Relaxed crystal structures

Tb4Pb2C (I4/mmm), relaxed in r2SCAN:
{"group": "I4/mmm", "cell": {"a": 4.83, "c": 16.084}, "sites": [["Tb", "4c", 0, 0.5, 0], ["Tb", "4e", 0, 0, 0.1587], ["Pb", "4e", 0, 0, 0.3583], ["C", "2a", 0, 0, 0]]}
